Relaxed structures from a DFT study of Ti in place of Hf at the 180° domain wall on (100) in polar orthorhombic (Pca21) HfO2

They can include metastable forms and reference structures, such as a clean host or a free molecule. Learned potentials proposed many of the starting structures, and made any amorphous part.

The defect with the wall at one place (Hf63O128Ti), relaxed in r2SCAN+rVV10:
192
Lattice="5.0433 5.0175 0 -5.0433 5.0175 0 0.0001 -0.3324 41.897" pbc="T T T"
O -1.275 3.901 0.111
O 3.768 3.901 0.111
O -3.837 6.084 0.496
O 1.206 6.084 0.496
Hf -0.21 2.416 1.135
Hf -0.21 7.434 1.135
Hf -2.69 4.732 1.473
Hf 2.353 4.732 1.473
O -1.027 5.822 2.091
O 4.016 5.823 2.091
O 1.077 3.365 2.49
O 1.077 8.383 2.489
O -1.454 3.393 2.724
O -1.454 8.411 2.724
O -3.477 5.743 3.199
O 1.566 5.743 3.199
Hf -0.201 4.744 3.759
Hf -0.2 9.761 3.759
Hf 2.332 2.38 4.091
Hf 2.332 7.397 4.091
O -0.919 1.39 4.655
O -0.919 6.407 4.655
O 1.069 3.743 5.127
O 1.069 8.761 5.127
O -1.45 3.747 5.336
O 3.593 3.747 5.336
O -3.425 6.402 5.839
O 1.619 6.402 5.839
Hf -0.194 2.377 6.383
Hf -0.194 7.394 6.383
Hf -2.712 4.715 6.714
Hf 2.331 4.715 6.714
O -0.895 5.698 7.254
O 4.148 5.698 7.254
O 1.079 3.339 7.758
O 1.079 8.356 7.758
O -1.446 3.339 7.956
O -1.446 8.356 7.956
O -3.421 5.691 8.463
O 1.623 5.691 8.463
Hf -0.185 4.693 9.003
Hf -0.185 9.711 9.002
Hf 2.333 2.36 9.335
Hf 2.333 7.377 9.335
O -0.904 1.355 9.877
O -0.904 6.372 9.877
O 1.073 3.711 10.38
O 1.073 8.729 10.38
O -1.444 3.706 10.591
O 3.599 3.706 10.591
O -3.431 6.362 11.061
O 1.612 6.362 11.061
Hf -0.186 2.323 11.626
Hf -0.186 7.341 11.626
Hf -2.717 4.69 11.958
Hf 2.326 4.69 11.958
O -0.945 5.681 12.524
O 4.098 5.682 12.524
O 1.083 3.316 12.988
O 1.082 8.334 12.988
O -1.436 3.294 13.227
O -1.436 8.312 13.228
O -3.542 5.737 13.625
O 1.5 5.737 13.625
Hf -0.152 4.638 14.248
Hf -0.152 9.656 14.249
Hf 2.333 2.314 14.58
Hf 2.333 7.331 14.58
O -1.312 5.966 15.23
O 3.731 5.966 15.23
O -3.792 3.774 15.602
O 1.252 3.774 15.603
O -1.247 3.505 15.845
O -1.247 8.522 15.845
O 1.316 1.313 16.217
O 1.317 6.33 16.218
Hf -2.329 4.964 16.869
Hf 2.715 4.965 16.869
Hf 0.157 2.641 17.2
Hf 0.157 7.657 17.201
O -1.495 1.542 17.822
O -1.498 6.56 17.822
O -3.603 3.984 18.219
O 1.441 3.984 18.22
O -1.078 3.963 18.46
O 3.965 3.962 18.46
O 0.95 1.598 18.924
O 0.949 6.614 18.924
Hf -2.321 2.589 19.491
Hf 2.721 2.59 19.491
Hf -4.855 4.958 19.823
Hf 0.191 4.954 19.823
O -1.606 5.936 20.387
O 3.432 5.932 20.387
O -3.597 3.574 20.853
O 1.448 3.573 20.858
O -1.069 3.566 21.067
O -1.07 8.587 21.07
O 0.907 0.906 21.573
O 0.905 5.923 21.575
Hf -2.329 4.918 22.112
Hf 2.712 4.917 22.118
Hf 0.186 7.605 22.441
Hf 0.189 2.585 22.451
O -1.622 1.589 22.983
O -1.626 6.61 22.985
O -3.593 3.934 23.481
O 1.448 3.939 23.494
O -1.071 3.945 23.684
O 3.967 3.934 23.694
O 0.887 1.585 24.208
O 0.891 6.6 24.199
Hf -2.329 2.558 24.737
Hf 2.711 2.559 24.739
Hf -4.842 4.882 25.072
Hf 0.175 4.926 25.06
O -1.659 5.857 25.574
O 3.396 5.854 25.602
O -3.577 3.55 26.083
O 1.458 3.592 26.116
O -1.062 3.519 26.29
O -1.02 8.492 26.337
O 0.904 0.887 26.799
O 0.848 5.997 26.849
Hf -2.359 4.863 27.328
Hf 2.75 4.852 27.35
Hf 0.182 2.551 27.673
Ti 0.156 7.489 27.703
O -1.607 1.538 28.203
O -1.571 6.581 28.169
O -3.654 3.83 28.652
O 1.429 3.918 28.718
O -1.114 3.902 28.897
O 3.954 3.894 28.887
O 0.928 1.517 29.394
O 0.825 6.582 29.393
Hf -2.372 2.513 29.918
Hf 2.725 2.522 29.931
Hf -4.867 4.851 30.253
Hf 0.172 4.858 30.275
O -1.649 5.838 30.799
O 3.387 5.833 30.783
O -3.612 3.489 31.308
O 1.437 3.476 31.318
O -1.088 3.48 31.497
O -1.08 8.499 31.5
O 0.867 0.808 32.02
O 0.884 5.837 32.011
Hf -2.351 4.839 32.546
Hf 2.7 4.837 32.545
Hf 0.177 2.504 32.882
Hf 0.177 7.523 32.889
O -1.644 1.512 33.409
O -1.641 6.529 33.41
O -3.606 3.861 33.934
O 1.438 3.865 33.934
O -1.088 3.86 34.12
O 3.956 3.86 34.121
O 0.881 1.505 34.633
O 0.879 6.522 34.632
Hf -2.341 2.484 35.169
Hf 2.701 2.485 35.169
Hf -4.858 4.822 35.502
Hf 0.185 4.819 35.501
O -1.632 5.812 36.04
O 3.412 5.812 36.039
O -3.601 3.449 36.548
O 1.442 3.449 36.55
O -1.078 3.455 36.754
O -1.078 8.473 36.754
O 0.907 0.789 37.229
O 0.908 5.807 37.228
Hf -2.341 4.818 37.792
Hf 2.702 4.818 37.792
Hf 0.191 2.455 38.125
Hf 0.191 7.472 38.124
O -1.577 1.456 38.682
O -1.577 6.473 38.682
O -3.599 3.806 39.16
O 1.445 3.806 39.16
O -1.086 3.833 39.392
O 3.957 3.833 39.392
O 1.017 1.376 39.792
O 1.016 6.394 39.791
Hf -2.363 2.467 40.41
Hf 2.68 2.467 40.411
Hf -4.843 4.782 40.749
Hf 0.2 4.782 40.749
O -1.216 1.114 41.385
O -1.216 6.131 41.386
O 1.265 3.298 41.772
O 1.265 8.315 41.771

The defect with the wall at one place (Hf63O128Ti), relaxed in r2SCAN+rVV10:
192
Lattice="5.0433 5.0175 0 -5.0433 5.0175 0 0.0001 -0.3324 41.897" pbc="T T T"
O -1.271 3.881 0.131
O 3.772 3.881 0.131
O -3.833 6.074 0.501
O 1.21 6.074 0.501
Hf -0.187 2.423 1.153
Hf -0.187 7.44 1.154
Hf -2.672 4.748 1.484
Hf 2.372 4.748 1.484
O -1.018 5.844 2.109
O 4.026 5.844 2.108
O 1.089 3.403 2.505
O 1.089 8.421 2.505
O -1.435 3.424 2.744
O -1.435 8.442 2.745
O -3.462 5.791 3.209
O 1.582 5.791 3.209
Hf -0.19 4.796 3.775
Hf 4.852 4.799 3.774
Hf 2.341 2.431 4.107
Hf 2.342 7.449 4.106
O -0.903 1.454 4.672
O -0.901 6.471 4.673
O 1.086 3.814 5.142
O 1.085 8.832 5.142
O -1.44 3.823 5.352
O 3.603 3.819 5.351
O -3.413 6.481 5.859
O 1.626 6.481 5.858
Hf -0.18 2.469 6.401
Hf -0.18 7.487 6.394
Hf -2.7 4.799 6.731
Hf 2.352 4.801 6.73
O -0.892 5.804 7.276
O 4.168 5.792 7.267
O 1.09 3.446 7.778
O 1.082 8.464 7.775
O -1.437 3.44 7.966
O -1.431 8.471 7.975
O -3.392 5.801 8.492
O 1.644 5.806 8.478
Hf -0.172 4.823 9.006
Hf 4.866 4.816 9.028
Hf 2.318 7.503 9.349
Hf 2.372 2.475 9.362
O -0.932 1.479 9.889
O -0.828 6.545 9.89
O -3.954 3.857 10.392
O 1.113 3.864 10.382
O 3.653 3.794 10.629
O -1.429 3.881 10.563
O -3.437 6.517 11.078
O 1.569 6.543 11.113
Hf -0.183 2.514 11.608
Ti -0.16 7.453 11.58
Hf -2.75 4.815 11.93
Hf 2.358 4.827 11.952
O -0.847 5.957 12.431
O -0.904 0.849 12.481
O 1.02 8.455 12.945
O 1.062 3.482 12.991
O 3.577 3.507 13.191
O -1.458 3.552 13.162
O -3.394 5.815 13.682
O 1.662 5.818 13.711
Hf 4.84 4.842 14.207
Hf -0.176 4.887 14.22
Hf 2.329 2.52 14.544
Hf 2.333 7.54 14.542
O -0.881 1.551 15.068
O -0.886 6.567 15.077
O -3.97 3.897 15.59
O 1.069 3.907 15.6
O -1.45 3.905 15.777
O 3.59 3.899 15.789
O 1.633 1.556 16.307
O 1.636 6.577 16.305
Hf -0.191 2.546 16.826
Hf -0.188 7.567 16.834
Hf -2.709 4.879 17.164
Hf 2.331 4.88 17.17
O -0.888 0.852 17.691
O -0.887 5.869 17.69
O 1.07 3.521 18.22
O 1.071 8.542 18.218
O -1.449 3.523 18.398
O 3.596 3.524 18.403
O -3.403 5.877 18.923
O 1.636 5.879 18.923
Hf -0.192 4.901 19.448
Hf 4.853 4.903 19.448
Hf -2.714 2.562 19.787
Hf 2.329 2.562 19.787
O -0.886 1.584 20.314
O -0.886 6.601 20.314
O -3.969 3.942 20.835
O 1.074 3.942 20.836
O -1.45 3.939 21.021
O 3.594 3.939 21.023
O 1.626 1.591 21.538
O 1.627 6.609 21.538
Hf -0.188 2.586 22.071
Hf -0.188 7.603 22.07
Hf -2.715 4.916 22.404
Hf 2.329 4.916 22.404
O -0.905 0.903 22.943
O -0.905 5.921 22.942
O 1.068 3.564 23.453
O 1.068 8.582 23.452
O -1.449 3.571 23.658
O 3.594 3.571 23.659
O -3.434 5.93 24.132
O 1.609 5.93 24.132
Hf -0.192 4.954 24.694
Hf 4.852 4.954 24.694
Hf -2.724 2.588 25.027
Hf 2.319 2.588 25.027
O -0.95 1.596 25.593
O -0.95 6.613 25.593
O -3.968 3.962 26.058
O 1.075 3.962 26.059
O -1.444 3.983 26.297
O 3.6 3.983 26.297
O 1.494 1.542 26.695
O 1.494 6.559 26.695
Hf -0.16 2.638 27.317
Hf -0.16 7.655 27.317
Hf -2.719 4.963 27.648
Hf 2.325 4.963 27.648
O -1.32 1.311 28.3
O -1.32 6.329 28.3
O 1.242 3.504 28.672
O 1.242 8.521 28.672
O -1.256 3.772 28.915
O 3.787 3.772 28.915
O -3.735 5.965 29.285
O 1.308 5.965 29.285
Hf -2.338 2.313 29.938
Hf -2.338 7.331 29.938
Hf -4.896 4.638 30.268
Hf 0.147 4.638 30.268
O -1.505 5.738 30.893
O 3.539 5.738 30.893
O 1.43 3.294 31.288
O 1.43 8.311 31.288
O -1.089 3.317 31.532
O -1.089 8.335 31.532
O -4.101 5.683 31.989
O 0.942 5.682 31.989
Hf -2.332 4.69 32.56
Hf 2.711 4.69 32.56
Hf 0.18 2.321 32.89
Hf 0.18 7.338 32.89
O -1.613 1.34 33.461
O -1.613 6.358 33.461
O -3.607 3.704 33.923
O 1.436 3.704 33.923
O -1.082 3.708 34.144
O 3.961 3.708 34.144
O 0.906 1.35 34.633
O 0.906 6.367 34.633
Hf -2.341 2.361 35.186
Hf -2.341 7.378 35.186
Hf -4.862 4.691 35.513
Hf 0.181 4.691 35.513
O -1.614 5.703 36.067
O 3.429 5.703 36.067
O -3.603 3.344 36.556
O 1.441 3.344 36.556
O -1.084 3.348 36.777
O -1.084 8.365 36.777
O 0.911 0.695 37.239
O 0.911 5.712 37.239
Hf -2.339 4.732 37.809
Hf 2.704 4.732 37.809
Hf 0.193 2.362 38.139
Hf 0.193 7.38 38.139
O -1.575 1.369 38.711
O -1.575 6.386 38.711
O -3.606 3.734 39.168
O 1.437 3.734 39.168
O -1.087 3.758 39.412
O 3.956 3.758 39.413
O 1.022 1.314 39.806
O 1.022 6.332 39.806
Hf -2.369 2.413 40.431
Hf 2.675 2.413 40.431
Hf -4.854 4.738 40.761
Hf 0.19 4.739 40.761
O -1.206 1.088 41.415
O -1.206 6.105 41.415
O 1.273 3.281 41.784
O 1.273 8.298 41.784

The defect with the wall at one place (Hf63O128Ti), relaxed in r2SCAN+rVV10:
192
Lattice="5.0433 5.0175 0 -5.0433 5.0175 0 0.0001 -0.3324 41.897" pbc="T T T"
O -1.273 3.9 0.116
O 3.77 3.9 0.116
O -3.835 6.085 0.501
O 1.208 6.085 0.501
Hf -0.208 2.417 1.14
Hf -0.208 7.435 1.14
Hf -2.688 4.733 1.477
Hf 2.356 4.733 1.477
O -1.024 5.823 2.096
O 4.02 5.823 2.096
O 1.08 3.367 2.494
O 1.08 8.384 2.494
O -1.451 3.395 2.728
O -1.451 8.412 2.728
O -3.474 5.745 3.203
O 1.57 5.745 3.203
Hf -0.197 4.745 3.764
Hf -0.197 9.763 3.764
Hf 2.336 2.382 4.095
Hf 2.336 7.399 4.095
O -0.915 1.392 4.659
O -0.915 6.41 4.659
O 1.074 3.746 5.131
O 1.074 8.763 5.131
O -1.446 3.749 5.34
O 3.597 3.749 5.34
O -3.42 6.404 5.843
O 1.623 6.404 5.843
Hf -0.189 2.379 6.387
Hf -0.189 7.397 6.386
Hf -2.707 4.718 6.717
Hf 2.337 4.718 6.718
O -0.89 5.7 7.257
O 4.153 5.7 7.257
O 1.085 3.342 7.762
O 1.085 8.359 7.761
O -1.44 3.342 7.96
O -1.44 8.359 7.96
O -3.415 5.694 8.466
O 1.628 5.694 8.466
Hf -0.179 4.696 9.006
Hf -0.179 9.713 9.006
Hf 2.34 2.363 9.338
Hf 2.339 7.38 9.338
O -0.898 1.358 9.88
O -0.898 6.375 9.88
O 1.08 3.715 10.382
O 1.08 8.732 10.381
O -1.437 3.709 10.593
O 3.606 3.709 10.594
O -3.425 6.366 11.064
O 1.619 6.365 11.064
Hf -0.179 2.328 11.629
Hf -0.179 7.345 11.63
Hf -2.71 4.694 11.96
Hf 2.334 4.694 11.961
O -0.938 5.686 12.528
O 4.105 5.686 12.527
O 1.091 3.32 12.99
O 1.091 8.338 12.986
O -1.427 3.299 13.231
O -1.427 8.316 13.233
O -3.534 5.741 13.628
O 1.507 5.74 13.628
Hf -0.144 4.641 14.252
Hf -0.143 9.661 14.252
Hf 2.341 2.317 14.582
Hf 2.343 7.333 14.58
O -1.298 5.974 15.236
O 3.74 5.969 15.233
O -3.784 3.773 15.595
O 1.26 3.776 15.604
O -1.238 3.509 15.851
O -1.24 8.529 15.854
O 1.328 1.315 16.219
O 1.329 6.333 16.223
Hf -2.32 4.967 16.872
Hf 2.722 4.967 16.879
Hf 0.169 2.643 17.205
Hf 0.162 7.659 17.195
O -1.478 1.536 17.828
O -1.486 6.559 17.834
O -3.599 3.981 18.197
O 1.447 3.987 18.222
O -1.066 3.966 18.468
O 3.97 3.951 18.481
O 0.962 1.601 18.93
O 0.963 6.614 18.925
Hf -2.312 2.584 19.499
Hf 2.728 2.585 19.508
Hf -4.837 4.941 19.822
Hf 0.18 4.983 19.818
O -1.622 5.913 20.377
O 3.426 5.906 20.4
O -3.552 3.628 20.796
O 1.469 3.646 20.86
O -1.051 3.558 21.065
O -1.004 8.534 21.122
O 0.926 0.947 21.55
O 0.869 6.055 21.608
Hf -2.362 4.888 22.091
Hf 2.753 4.885 22.121
Hf 0.177 2.585 22.44
Ti 0.13 7.508 22.488
O -1.597 1.565 22.985
O -1.567 6.607 22.953
O -3.67 3.851 23.403
O 1.419 3.948 23.48
O -1.126 3.937 23.67
O 3.94 3.924 23.67
O 0.928 1.542 24.163
O 0.824 6.605 24.17
Hf -2.38 2.544 24.688
Hf 2.713 2.553 24.71
Hf -4.879 4.886 25.023
Hf 0.16 4.888 25.048
O -1.655 5.871 25.574
O 3.379 5.867 25.561
O -3.622 3.525 26.075
O 1.426 3.509 26.09
O -1.099 3.51 26.267
O -1.091 8.531 26.274
O 0.856 0.841 26.794
O 0.871 5.867 26.788
Hf -2.361 4.87 27.318
Hf 2.691 4.87 27.319
Hf 0.165 2.537 27.655
Hf 0.165 7.556 27.66
O -1.66 1.549 28.18
O -1.657 6.565 28.179
O -3.616 3.893 28.708
O 1.428 3.897 28.71
O -1.097 3.896 28.885
O 3.948 3.896 28.887
O 0.86 1.541 29.413
O 0.859 6.558 29.413
Hf -2.351 2.517 29.936
Hf 2.691 2.517 29.937
Hf -4.872 4.855 30.277
Hf 0.17 4.853 30.276
O -1.661 5.831 30.797
O 3.383 5.831 30.798
O -3.615 3.476 31.326
O 1.429 3.475 31.328
O -1.09 3.476 31.503
O -1.09 8.494 31.503
O 0.868 0.805 32.032
O 0.868 5.823 32.031
Hf -2.351 4.835 32.555
Hf 2.692 4.835 32.555
Hf 0.172 2.502 32.895
Hf 0.172 7.519 32.894
O -1.649 1.51 33.417
O -1.649 6.528 33.417
O -3.609 3.861 33.944
O 1.434 3.861 33.945
O -1.091 3.858 34.127
O 3.952 3.858 34.127
O 0.874 1.504 34.643
O 0.874 6.521 34.643
Hf -2.345 2.483 35.177
Hf 2.699 2.483 35.177
Hf -4.861 4.818 35.51
Hf 0.182 4.818 35.51
O -1.636 5.809 36.047
O 3.407 5.809 36.046
O -3.604 3.446 36.558
O 1.439 3.446 36.558
O -1.081 3.452 36.76
O -1.081 8.47 36.76
O 0.904 0.786 37.236
O 0.904 5.804 37.236
Hf -2.344 4.816 37.799
Hf 2.7 4.816 37.799
Hf 0.19 2.453 38.132
Hf 0.19 7.471 38.132
O -1.579 1.454 38.689
O -1.579 6.472 38.689
O -3.6 3.805 39.167
O 1.443 3.805 39.167
O -1.087 3.832 39.398
O 3.956 3.832 39.398
O 1.015 1.376 39.798
O 1.015 6.394 39.798
Hf -2.363 2.466 40.417
Hf 2.68 2.466 40.417
Hf -4.843 4.781 40.755
Hf 0.2 4.781 40.755
O -1.216 1.114 41.392
O -1.216 6.131 41.392
O 1.266 3.298 41.778
O 1.266 8.316 41.778

The defect with the wall at one place (Hf63O128Ti), relaxed in r2SCAN+rVV10:
192
Lattice="5.0433 5.0175 0 -5.0433 5.0175 0 0.0001 -0.3324 41.897" pbc="T T T"
O -1.276 3.896 0.118
O 3.768 3.896 0.118
O -3.838 6.088 0.49
O 1.205 6.088 0.49
Hf -0.192 2.438 1.143
Hf -0.192 7.455 1.143
Hf -2.676 4.762 1.474
Hf 2.367 4.762 1.474
O -1.021 5.858 2.096
O 4.022 5.858 2.096
O 1.084 3.416 2.494
O 1.084 8.434 2.494
O -1.44 3.438 2.732
O -1.44 8.456 2.732
O -3.465 5.804 3.197
O 1.578 5.804 3.197
Hf -0.195 4.811 3.764
Hf 4.849 4.811 3.764
Hf 2.338 2.445 4.096
Hf 2.338 7.463 4.096
O -0.904 1.469 4.659
O -0.904 6.487 4.659
O 1.082 3.829 5.131
O 1.082 8.846 5.131
O -1.444 3.834 5.339
O 3.599 3.835 5.339
O -3.418 6.495 5.847
O 1.626 6.495 5.847
Hf -0.182 2.483 6.386
Hf -0.182 7.501 6.386
Hf -2.699 4.814 6.72
Hf 2.344 4.814 6.72
O -0.886 5.809 7.254
O 4.157 5.809 7.254
O 1.084 3.46 7.767
O 1.084 8.477 7.767
O -1.435 3.459 7.957
O -1.435 8.476 7.957
O -3.399 5.817 8.473
O 1.644 5.817 8.473
Hf -0.18 4.838 9.004
Hf 4.864 4.838 9.004
Hf 2.342 2.495 9.342
Hf 2.342 7.513 9.342
O -0.877 1.517 9.871
O -0.877 6.534 9.872
O -3.955 3.875 10.387
O 1.088 3.875 10.387
O -1.435 3.873 10.578
O 3.608 3.873 10.579
O -3.406 6.541 11.09
O 1.637 6.542 11.091
Hf -0.174 2.521 11.626
Hf -0.174 7.538 11.627
Hf -2.699 4.851 11.959
Hf 2.343 4.851 11.96
O -0.892 0.839 12.498
O -0.892 5.857 12.5
O 1.083 3.5 13.005
O 1.084 8.517 13.004
O -1.434 3.506 13.215
O 3.61 3.507 13.216
O -3.421 5.866 13.684
O 1.623 5.866 13.686
Hf 4.868 4.889 14.25
Hf -0.176 4.888 14.252
Hf 2.335 2.522 14.58
Hf 2.335 7.539 14.583
O -0.936 1.527 15.149
O -0.938 6.545 15.152
O -3.952 3.894 15.608
O 1.092 3.894 15.611
O -1.427 3.914 15.853
O 3.616 3.916 15.858
O 1.513 1.477 16.245
O 1.505 6.488 16.25
Hf -0.142 2.568 16.875
Hf -0.145 7.589 16.875
Hf -2.701 4.902 17.2
Hf 2.342 4.897 17.204
O -1.307 1.243 17.854
O -1.3 6.261 17.868
O 1.253 3.449 18.226
O 1.259 8.461 18.211
O -1.237 3.706 18.466
O 3.799 3.697 18.486
O -3.734 5.913 18.824
O 1.322 5.912 18.848
Hf -2.321 2.25 19.499
Hf -2.336 7.266 19.506
Hf 0.136 4.608 19.804
Hf 0.172 9.578 19.823
O -1.53 5.646 20.425
O 3.535 5.645 20.453
O 1.473 3.328 20.841
O 1.494 8.311 20.798
O -1.05 3.249 21.069
O -1.006 8.224 21.129
O -4.07 5.681 21.505
O 0.908 5.759 21.582
Hf -2.347 4.608 22.086
Hf 2.758 4.606 22.113
Hf 0.185 2.27 22.433
Ti 0.15 7.198 22.474
O -1.542 6.317 22.97
O 3.46 6.293 23.004
O -3.667 3.579 23.392
O 1.416 3.664 23.462
O -1.118 3.662 23.667
O -1.104 8.677 23.669
O 0.951 1.264 24.147
O 0.847 6.333 24.153
Hf -2.378 2.297 24.687
Hf -2.327 7.324 24.706
Hf 0.159 4.632 25.039
Hf 0.161 9.646 25.018
O -1.64 5.634 25.575
O 3.393 5.632 25.566
O 1.429 3.277 26.081
O 1.424 8.309 26.07
O -1.1 3.279 26.268
O -1.094 8.298 26.273
O -4.185 5.636 26.786
O 0.872 5.644 26.779
Hf -2.356 4.66 27.315
Hf 2.694 4.659 27.316
Hf 0.168 2.317 27.651
Hf 0.169 7.336 27.657
O -1.658 6.359 28.18
O 3.382 6.36 28.181
O -3.619 3.695 28.701
O 1.425 3.698 28.702
O -1.095 3.699 28.882
O -1.093 8.715 28.884
O 0.866 1.349 29.41
O 0.865 6.366 29.41
Hf -2.354 2.341 29.934
Hf -2.355 7.359 29.934
Hf -4.876 4.672 30.274
Hf 0.167 4.67 30.273
O -1.656 5.663 30.795
O 3.388 5.663 30.795
O 1.43 3.314 31.325
O 1.43 8.332 31.324
O -1.095 3.315 31.503
O -1.095 8.333 31.503
O 0.863 0.652 32.028
O 0.863 5.67 32.027
Hf -2.35 4.694 32.553
Hf 2.693 4.694 32.553
Hf 0.172 2.354 32.893
Hf 0.172 7.372 32.892
O -1.655 6.394 33.417
O 3.388 6.394 33.417
O -3.615 3.734 33.94
O 1.429 3.734 33.941
O -1.091 3.732 34.125
O 3.952 3.732 34.125
O 0.876 1.384 34.641
O 0.876 6.402 34.641
Hf -2.351 2.378 35.175
Hf -2.351 7.395 35.175
Hf -4.868 4.708 35.509
Hf 0.176 4.708 35.509
O -1.634 5.713 36.045
O 3.409 5.712 36.045
O -3.606 3.356 36.556
O 1.437 3.356 36.557
O -1.089 3.362 36.761
O -1.089 8.38 36.761
O 0.896 0.704 37.235
O 0.896 5.722 37.235
Hf -2.345 4.746 37.798
Hf 2.698 4.746 37.798
Hf 0.188 2.38 38.131
Hf 0.188 7.398 38.131
O -1.586 1.388 38.696
O -1.586 6.405 38.696
O -3.61 3.754 39.162
O 1.433 3.754 39.162
O -1.091 3.775 39.399
O 3.952 3.775 39.399
O 1.014 1.333 39.797
O 1.014 6.351 39.797
Hf -2.374 2.429 40.421
Hf 2.669 2.429 40.421
Hf -4.858 4.754 40.752
Hf 0.185 4.754 40.752
O -1.212 1.103 41.403
O -1.212 6.12 41.403
O 1.269 3.295 41.776
O 1.269 8.313 41.776

The defect with the wall at one place (Hf63O128Ti), relaxed in r2SCAN+rVV10:
192
Lattice="5.0433 5.0175 0 -5.0433 5.0175 0 0.0001 -0.3324 41.897" pbc="T T T"
O -1.273 3.899 0.116
O 3.77 3.899 0.116
O -3.836 6.083 0.503
O 1.207 6.083 0.503
Hf -0.21 2.414 1.14
Hf -0.21 7.432 1.14
Hf -2.691 4.729 1.478
Hf 2.353 4.729 1.478
O -1.027 5.82 2.095
O 4.016 5.82 2.095
O 1.075 3.364 2.496
O 1.075 8.381 2.496
O -1.456 3.39 2.728
O -1.456 8.408 2.728
O -3.478 5.74 3.206
O 1.566 5.74 3.206
Hf -0.204 4.742 3.764
Hf -0.204 9.76 3.764
Hf 2.328 2.379 4.098
Hf 2.328 7.397 4.098
O -0.921 1.391 4.659
O -0.921 6.408 4.659
O 1.064 3.743 5.136
O 1.064 8.76 5.136
O -1.457 3.748 5.339
O 3.587 3.748 5.339
O -3.426 6.403 5.848
O 1.617 6.403 5.849
Hf -0.201 2.376 6.388
Hf -0.201 7.394 6.388
Hf -2.718 4.712 6.721
Hf 2.325 4.712 6.721
O -0.896 5.692 7.254
O 4.148 5.692 7.254
O 1.07 3.337 7.769
O 1.07 8.355 7.769
O -1.456 3.334 7.954
O -1.456 8.352 7.955
O -3.418 5.685 8.478
O 1.625 5.685 8.478
Hf -0.195 4.693 9.005
Hf -0.195 9.71 9.005
Hf 2.327 2.36 9.344
Hf 2.327 7.378 9.344
O -0.895 1.369 9.868
O -0.894 6.386 9.868
O 1.065 3.717 10.394
O 1.065 8.734 10.394
O -1.453 3.717 10.575
O 3.59 3.717 10.575
O -3.412 6.379 11.098
O 1.631 6.379 11.098
Hf -0.197 2.338 11.624
Hf -0.197 7.355 11.625
Hf -2.719 4.678 11.963
Hf 2.324 4.678 11.963
O -0.893 5.656 12.49
O 4.15 5.657 12.49
O 1.068 3.298 13.011
O 1.068 8.315 13.011
O -1.456 3.3 13.198
O -1.455 8.319 13.198
O -3.424 5.649 13.712
O 1.62 5.648 13.715
Hf -0.194 4.653 14.249
Hf -0.194 9.671 14.246
Hf 2.322 2.326 14.58
Hf 2.322 7.342 14.58
O -0.913 1.316 15.12
O -0.91 6.339 15.117
O 1.061 3.676 15.628
O 1.059 8.691 15.628
O -1.457 3.666 15.833
O 3.584 3.668 15.839
O -3.442 6.324 16.3
O 1.603 6.328 16.312
Hf -0.198 2.278 16.872
Hf -0.199 7.3 16.872
Hf -2.734 4.652 17.2
Hf 2.317 4.659 17.209
O -0.958 5.634 17.757
O 4.082 5.641 17.77
O 1.072 3.281 18.232
O 1.066 8.3 18.235
O -1.458 3.243 18.469
O -1.445 8.275 18.478
O -3.57 5.716 18.853
O 1.465 5.717 18.885
Hf -0.164 4.584 19.479
Hf -0.15 9.607 19.508
Hf 2.337 2.272 19.82
Hf 2.307 7.308 19.832
O -1.365 5.874 20.431
O 3.664 5.882 20.467
O -3.769 3.765 20.836
O 1.282 3.771 20.849
O -1.232 3.439 21.076
O -1.179 8.429 21.118
O 1.308 1.288 21.441
O 1.256 6.371 21.548
Hf -2.33 4.92 22.089
Hf 2.749 4.892 22.109
Hf 0.165 2.608 22.434
Ti 0.178 7.583 22.459
O -1.476 1.489 23.047
O -1.404 6.544 22.993
O -3.634 3.879 23.396
O 1.438 3.948 23.459
O -1.1 3.93 23.673
O 3.974 3.914 23.653
O 1.008 1.518 24.109
O 0.911 6.599 24.141
Hf -2.343 2.538 24.687
Hf 2.755 2.546 24.688
Hf -4.852 4.902 25.012
Hf 0.191 4.912 25.031
O -1.609 5.885 25.584
O 3.43 5.879 25.58
O -3.593 3.534 26.06
O 1.458 3.517 26.062
O -1.068 3.519 26.266
O -1.061 8.534 26.263
O 0.897 0.855 26.772
O 0.91 5.877 26.774
Hf -2.331 4.872 27.312
Hf 2.719 4.867 27.312
Hf 0.19 2.541 27.643
Hf 0.191 7.558 27.65
O -1.627 1.546 28.178
O -1.624 6.565 28.178
O -3.592 3.894 28.696
O 1.451 3.896 28.696
O -1.074 3.897 28.881
O 3.972 3.896 28.88
O 0.889 1.538 29.402
O 0.886 6.556 29.404
Hf -2.328 2.517 29.929
Hf 2.714 2.517 29.93
Hf -4.851 4.857 30.27
Hf 0.192 4.855 30.269
O -1.637 5.833 30.794
O 3.407 5.833 30.794
O -3.594 3.478 31.318
O 1.449 3.477 31.318
O -1.07 3.478 31.499
O -1.07 8.495 31.498
O 0.889 0.808 32.025
O 0.889 5.825 32.025
Hf -2.332 4.835 32.549
Hf 2.711 4.835 32.549
Hf 0.19 2.502 32.889
Hf 0.19 7.519 32.888
O -1.631 1.51 33.414
O -1.631 6.527 33.414
O -3.593 3.861 33.938
O 1.451 3.861 33.938
O -1.075 3.858 34.123
O 3.968 3.858 34.123
O 0.89 1.503 34.638
O 0.89 6.521 34.638
Hf -2.331 2.483 35.172
Hf 2.713 2.483 35.172
Hf -4.848 4.819 35.505
Hf 0.195 4.819 35.505
O -1.623 5.809 36.044
O 3.42 5.809 36.044
O -3.592 3.447 36.553
O 1.451 3.447 36.553
O -1.069 3.453 36.757
O -1.069 8.47 36.757
O 0.915 0.787 37.234
O 0.915 5.804 37.234
Hf -2.334 4.816 37.796
Hf 2.71 4.816 37.795
Hf 0.198 2.452 38.129
Hf 0.198 7.47 38.129
O -1.572 1.455 38.686
O -1.572 6.472 38.686
O -3.593 3.805 39.164
O 1.45 3.805 39.164
O -1.081 3.832 39.396
O 3.962 3.832 39.396
O 1.021 1.376 39.797
O 1.02 6.393 39.797
Hf -2.359 2.466 40.415
Hf 2.684 2.466 40.415
Hf -4.839 4.781 40.753
Hf 0.204 4.781 40.753
O -1.213 1.112 41.39
O -1.213 6.13 41.39
O 1.267 3.296 41.777
O 1.267 8.313 41.777
